Relaxed structures: Pm-3n W(110) on Pm-3m BaSnO3(110)

2 cells of W(110) on 3 of BaSnO3(110), with [1-10] along [1-11]; the film is strained by +0.3% and +0.3% in the plane and +0.0% along its normal. The learned potential PET-MAD placed the film on the substrate, for up to three pairs of terminations. DFT then relaxed up to 6 Å on each side of the interface, with the rest of the substrate held and the rest of the film rigid, and the same atoms of each slab alone.

The interface (Ba21O63Sn21W64), relaxed in r2SCAN+rVV10:
169
Lattice="4.1233 5.8312 0 -8.2465 5.8312 0 0 0 48" pbc="T T F"
O -6.184 4.471 6.651
O -2.061 4.47 6.651
O 2.063 4.471 6.651
Ba -4.122 5.684 7.66
Ba 0.001 5.684 7.66
Ba -4.122 11.515 7.66
O 0.001 2.621 7.803
O -4.122 8.452 7.803
O 0.001 8.452 7.803
Sn -2.06 2.974 7.9
Sn 2.063 2.974 7.9
Sn -2.06 8.805 7.9
O -6.185 7.136 9.099
O -2.061 7.136 9.099
O 2.062 7.136 9.099
O -2.065 4.23 9.472
O 2.058 4.23 9.472
O -2.065 10.061 9.472
O -0.001 0.017 10.731
Sn -6.185 5.826 10.735
O -4.124 5.848 10.731
Sn -2.062 5.826 10.735
O -0.001 5.848 10.731
Sn 2.061 5.826 10.735
Ba -0.002 2.889 10.781
Ba -4.126 8.72 10.781
Ba -0.003 8.72 10.781
O -2.062 1.458 12.203
O -6.185 4.373 12.203
O -2.062 4.373 12.203
O 2.062 4.373 12.203
O -6.185 7.289 12.203
O -2.062 7.289 12.203
Ba 0 0 13.661
O -4.123 2.916 13.661
Sn -2.062 2.916 13.661
O 0 2.916 13.661
Sn 2.062 2.916 13.661
Ba -4.123 5.831 13.661
Ba 0 5.831 13.661
O -4.123 8.747 13.661
Sn -2.062 8.747 13.661
O -2.062 1.458 15.119
O -6.185 4.373 15.119
O -2.062 4.373 15.119
O 2.062 4.373 15.119
O -6.185 7.289 15.119
O -2.062 7.289 15.119
O 0 0 16.577
Ba -4.123 2.916 16.577
Ba 0 2.916 16.577
Sn -6.185 5.831 16.577
O -4.123 5.831 16.577
Sn -2.062 5.831 16.577
O 0 5.831 16.577
Sn 2.062 5.831 16.577
Ba -4.123 8.747 16.577
O -2.062 1.458 18.035
O -6.185 4.373 18.035
O -2.062 4.373 18.035
O 2.062 4.373 18.035
O -6.185 7.289 18.035
O -2.062 7.289 18.035
Ba 0 0 19.492
O -4.123 2.916 19.492
Sn -2.062 2.916 19.492
O 0 2.916 19.492
Sn 2.062 2.916 19.492
Ba -4.123 5.831 19.492
Ba 0 5.831 19.492
O -4.123 8.747 19.492
Sn -2.062 8.747 19.492
O -2.062 1.458 20.95
O -6.185 4.373 20.95
O -2.062 4.373 20.95
O 2.062 4.373 20.95
O -6.185 7.289 20.95
O -2.062 7.289 20.95
O -0.008 0.012 22.298
O -4.164 5.825 22.347
Ba 0.014 8.721 22.322
Ba -0.011 2.924 22.444
Sn -6.251 5.838 22.385
Sn -2.046 5.828 22.402
O 0.04 5.82 22.449
Sn 2.1 5.819 22.425
Ba -4.107 8.736 22.396
O -2.063 7.297 23.844
O -1.904 1.394 23.949
O -2.03 4.378 23.883
O -6.346 7.274 23.93
O -2.289 10.234 23.912
O 2.258 4.364 23.956
O -4.109 2.923 24.929
Ba -4.225 5.662 24.938
Ba -0.033 6.018 25.224
Sn -2.112 2.908 25.426
O -0.006 3.315 25.381
Sn -6.103 8.706 25.397
Sn -1.995 8.784 25.393
Ba 4.069 5.807 25.495
O -4.081 8.273 25.464
O -2.384 5.941 26.615
O -6.062 6.066 26.869
W 0.258 3.564 27.466
O 1.815 5.983 27.534
W -3.498 7.461 27.534
W -1.647 2.006 28.179
W -6.132 7.676 28.217
W -5.801 4.76 28.333
W -1.924 5.006 28.251
W 2.344 4.729 29.177
W 0.333 6.204 29.239
W -1.681 7.732 29.391
W -3.772 9.228 29.353
W -3.25 3.349 29.874
W -4.255 6.174 29.862
W -7.359 6.241 30.044
W -0.152 3.234 30.058
W 2.428 6.929 30.899
W -5.791 8.358 30.946
W -1.673 5.445 30.967
W -1.647 9.89 31.017
W 0.903 4.736 31.817
W -3.229 7.605 31.833
W -0.091 7.675 31.811
W -4.258 10.579 31.824
W 0.386 1.815 32.71
W -1.686 3.25 32.686
W -3.726 4.731 32.706
W -5.792 6.203 32.729
W -1.155 6.197 33.606
W 1.935 6.198 33.607
W -5.278 9.113 33.606
W -2.188 9.113 33.607
W 0.388 4.01 34.496
W -3.736 6.926 34.496
W 0.39 8.384 34.498
W -3.733 11.3 34.498
W -1.157 1.823 35.387
W -5.28 4.738 35.387
W -2.188 4.739 35.387
W -6.311 7.655 35.387
W 2.447 4.732 36.289
W 0.385 6.184 36.29
W -1.676 7.647 36.289
W -3.738 9.099 36.29
W -3.233 3.26 37.135
W -7.356 6.176 37.135
W -0.106 3.308 37.156
W -4.229 6.224 37.156
W -1.676 5.459 38.002
W 2.438 6.904 38.025
W -5.799 8.375 38.002
W -1.685 9.82 38.025
W -0.142 7.624 38.971
W -4.265 10.539 38.971
W 0.906 4.732 39.094
W -3.217 7.647 39.094
W 0.383 1.795 39.674
W -1.679 3.249 39.671
W -3.74 4.711 39.674
W -5.802 6.165 39.671
W -1.262 6.024 40.499
W -5.386 8.94 40.499
W 2.101 6.41 40.682
W -2.022 9.325 40.682
W 0.293 8.246 41.362
W -3.83 11.162 41.362

The strained slab of Pm-3n W(110) alone (W64), relaxed in r2SCAN+rVV10:
64
Lattice="4.1233 5.8312 0 -8.2465 5.8312 0 0 0 26.88" pbc="T T F"
W 0.25 3.851 6.524
W -3.873 6.767 6.524
W -2.079 4.925 7.271
W -6.203 7.84 7.271
W -1.334 1.628 7.407
W -5.458 4.544 7.407
W 2.389 4.681 8.217
W 0.348 6.123 8.21
W -1.735 7.597 8.217
W -3.775 9.039 8.21
W -3.288 3.202 8.819
W -7.411 6.117 8.819
W -0.206 3.187 8.937
W -4.329 6.103 8.937
W -1.727 5.405 9.89
W 2.397 6.864 9.929
W -5.85 8.32 9.89
W -1.726 9.779 9.929
W 0.839 4.66 10.775
W -3.284 7.576 10.775
W -0.16 7.618 10.75
W -4.283 10.534 10.75
W 0.336 1.751 11.657
W -1.738 3.217 11.656
W -3.787 4.667 11.657
W -5.861 6.133 11.656
W -1.205 6.141 12.55
W 1.885 6.141 12.551
W -5.329 9.056 12.55
W -2.238 9.057 12.551
W 0.338 3.954 13.44
W -3.786 6.87 13.44
W 0.34 8.328 13.442
W -3.784 11.244 13.442
W -1.207 1.767 14.331
W -5.33 4.682 14.331
W -2.238 4.683 14.33
W -6.362 7.599 14.33
W 2.397 4.676 15.233
W 0.335 6.127 15.234
W -1.727 7.591 15.233
W -3.789 9.043 15.234
W -3.283 3.204 16.079
W -0.156 3.252 16.1
W -7.406 6.12 16.079
W -4.28 6.168 16.1
W -1.726 5.403 16.946
W -5.85 8.319 16.946
W 2.388 6.848 16.969
W -1.735 9.764 16.969
W -0.192 7.567 17.915
W -4.315 10.483 17.915
W 0.856 4.676 18.038
W -3.267 7.591 18.038
W 0.333 1.739 18.618
W -1.729 3.193 18.615
W -3.791 4.654 18.618
W -5.853 6.109 18.615
W -1.313 5.968 19.443
W -5.436 8.883 19.443
W 2.051 6.354 19.626
W -2.072 9.269 19.626
W 0.243 8.19 20.306
W -3.88 11.106 20.306

The interface (Ba21O63Sn21W64), relaxed in r2SCAN+rVV10:
169
Lattice="4.1233 5.8312 0 -8.2465 5.8312 0 0 0 48" pbc="T T F"
O -6.184 4.471 6.773
O -2.061 4.47 6.773
O 2.063 4.471 6.773
Ba -4.122 5.684 7.782
Ba 0.001 5.684 7.782
Ba -4.122 11.515 7.782
O 0.001 2.621 7.925
O -4.122 8.452 7.925
O 0.001 8.452 7.925
Sn -2.06 2.974 8.023
Sn 2.063 2.974 8.023
Sn -2.06 8.805 8.023
O -6.185 7.136 9.221
O -2.061 7.136 9.221
O 2.062 7.136 9.221
O -2.065 4.23 9.594
O 2.058 4.23 9.594
O -2.065 10.061 9.594
O -0.001 0.017 10.852
Ba -0.002 2.889 10.903
Sn -6.185 5.826 10.857
O -4.124 5.848 10.852
Sn -2.062 5.826 10.857
O -0.001 5.848 10.852
Sn 2.061 5.826 10.857
Ba -4.126 8.72 10.903
Ba -0.003 8.72 10.903
O -2.062 1.458 12.325
O -6.185 4.373 12.325
O -2.062 4.373 12.325
O 2.062 4.373 12.325
O -6.185 7.289 12.325
O -2.062 7.289 12.325
Ba 0 0 13.783
O -4.123 2.916 13.783
Sn -2.062 2.916 13.783
O 0 2.916 13.783
Sn 2.062 2.916 13.783
Ba -4.123 5.831 13.783
Ba 0 5.831 13.783
O -4.123 8.747 13.783
Sn -2.062 8.747 13.783
O -2.062 1.458 15.241
O -6.185 4.373 15.241
O -2.062 4.373 15.241
O 2.062 4.373 15.241
O -6.185 7.289 15.241
O -2.062 7.289 15.241
O 0 0 16.699
Ba -4.123 2.916 16.699
Ba 0 2.916 16.699
Sn -6.185 5.831 16.699
O -4.123 5.831 16.699
Sn -2.062 5.831 16.699
O 0 5.831 16.699
Sn 2.062 5.831 16.699
Ba -4.123 8.747 16.699
O -2.062 1.458 18.157
O -6.185 4.373 18.157
O -2.062 4.373 18.157
O 2.062 4.373 18.157
O -6.185 7.289 18.157
O -2.062 7.289 18.157
Ba 0 0 19.614
O -4.123 2.916 19.614
Sn -2.062 2.916 19.614
O 0 2.916 19.614
Sn 2.062 2.916 19.614
Ba -4.123 5.831 19.614
Ba 0 5.831 19.614
O -4.123 8.747 19.614
Sn -2.062 8.747 19.614
O -2.062 1.458 21.072
O -6.185 4.373 21.072
O -2.062 4.373 21.072
O 2.062 4.373 21.072
O -6.185 7.289 21.072
O -2.062 7.289 21.072
Ba 0.026 2.913 22.474
O -4.133 5.821 22.545
Sn -2.053 5.831 22.514
Sn 2.074 5.838 22.512
O -0.002 5.911 22.484
Ba -0.021 8.748 22.533
Ba -4.129 8.756 22.525
O -4.114 11.606 22.532
Sn -6.203 5.828 22.562
O 1.923 4.429 23.95
O -1.943 1.403 24.04
O -1.947 4.373 23.985
O -2.068 7.226 24.048
O -6.335 7.321 24.007
O -6.157 4.433 24.175
O -4.125 8.865 25.142
O -4.1 2.906 25.279
Ba -4.116 5.755 25.297
Ba 0.003 5.852 25.285
Sn -2.094 2.885 25.497
Ba -8.183 5.803 25.513
Sn -6.093 8.813 25.526
Sn -2.092 8.614 25.63
O -5.91 6.893 26.747
O 1.364 6.099 27.45
O -2.672 5.352 27.478
O 0.088 3.538 27.607
W -5.319 7.526 28.385
W 1.923 4.37 28.453
W -1.141 4.701 28.514
W -2.415 7.422 28.458
W 0.425 6.703 29.106
W -3.744 9.645 29.223
W 0.369 2.353 29.295
W -3.802 5.269 29.263
W -1.164 8.867 30.115
W -2.195 3.083 30.177
W -6.31 6.008 30.184
W 2.981 5.968 30.18
W 0.384 4.564 31.039
W -1.681 6.006 31.043
W -3.763 7.451 31.047
W -5.803 8.904 31.055
W -0.137 1.626 31.931
W -4.27 4.531 31.918
W 0.876 7.421 31.901
W -3.24 10.348 31.918
W -1.689 3.802 32.814
W 2.443 5.26 32.831
W -5.813 6.711 32.84
W -1.683 8.176 32.822
W 0.892 3.07 33.717
W -3.232 5.985 33.717
W -0.14 5.986 33.716
W -4.263 8.902 33.716
W -1.688 1.609 34.608
W -3.744 3.072 34.605
W -5.811 4.525 34.608
W -7.868 5.987 34.605
W -1.168 4.528 35.496
W 1.922 4.529 35.496
W -5.291 7.444 35.496
W -2.201 7.445 35.496
W 0.375 2.342 36.386
W -3.749 5.257 36.386
W 0.377 6.716 36.388
W -3.746 9.631 36.388
W -2.197 3.075 37.281
W -6.32 5.991 37.281
W 2.95 5.979 37.282
W -1.173 8.894 37.282
W 0.379 4.524 38.16
W -1.682 5.985 38.157
W -3.745 7.44 38.16
W -5.805 8.901 38.157
W -0.114 1.647 39.029
W -4.237 4.563 39.029
W 0.872 7.407 39.03
W -3.252 10.323 39.03
W -1.66 3.838 40.015
W 2.417 5.217 40.017
W -5.783 6.754 40.015
W -1.706 8.133 40.017
W 0.927 3.123 40.794
W -0.175 5.926 40.792
W -3.196 6.039 40.794
W -4.298 8.842 40.792
W -1.673 1.606 41.48
W -3.738 3.062 41.484
W -5.796 4.522 41.48
W -7.861 5.978 41.484

The strained slab of Pm-3n W(110) alone (W64), relaxed in r2SCAN+rVV10:
64
Lattice="4.1233 5.8312 0 -8.2465 5.8312 0 0 0 25.92" pbc="T T F"
W 1.982 3.847 6.486
W -0.762 4.34 6.485
W -2.141 6.763 6.486
W -4.885 7.254 6.485
W 0.579 1.863 7.113
W -3.543 4.779 7.112
W 0.64 6.324 7.112
W -3.483 9.24 7.112
W -1.958 2.65 8.034
W 3.176 5.538 8.034
W -6.081 5.566 8.034
W -0.947 8.454 8.034
W 0.609 4.094 8.979
W -1.453 5.552 8.978
W -3.514 7.01 8.979
W -5.576 8.467 8.978
W 0.098 1.185 9.801
W -4.025 4.101 9.801
W 1.119 7.003 9.8
W -3.004 9.919 9.8
W -1.454 3.361 10.722
W 2.673 4.826 10.722
W -5.577 6.277 10.722
W -1.45 7.742 10.722
W 1.125 2.636 11.614
W -2.998 5.551 11.614
W 0.093 5.552 11.613
W -4.03 8.468 11.613
W -1.455 1.175 12.506
W -3.511 2.638 12.502
W -5.578 4.091 12.506
W -7.635 5.553 12.502
W -0.935 4.094 13.394
W 2.155 4.095 13.394
W -5.058 7.01 13.394
W -1.968 7.011 13.394
W 0.608 1.908 14.283
W -3.515 4.823 14.283
W 0.61 6.282 14.285
W -3.513 9.197 14.285
W -1.963 2.641 15.178
W 3.183 5.545 15.179
W -6.087 5.557 15.178
W -0.94 8.46 15.179
W 0.612 4.09 16.057
W -1.449 5.551 16.055
W -3.511 7.006 16.057
W -5.572 8.467 16.055
W 0.119 1.213 16.927
W -4.004 4.129 16.927
W 1.105 6.973 16.927
W -3.019 9.889 16.927
W -1.427 3.404 17.912
W 2.65 4.784 17.915
W -5.55 6.32 17.912
W -1.473 7.699 17.915
W 1.16 2.689 18.692
W 0.058 5.492 18.689
W -2.963 5.605 18.692
W -4.065 8.408 18.689
W -1.44 1.172 19.377
W -3.505 2.628 19.381
W -5.563 4.088 19.377
W -7.628 5.544 19.381
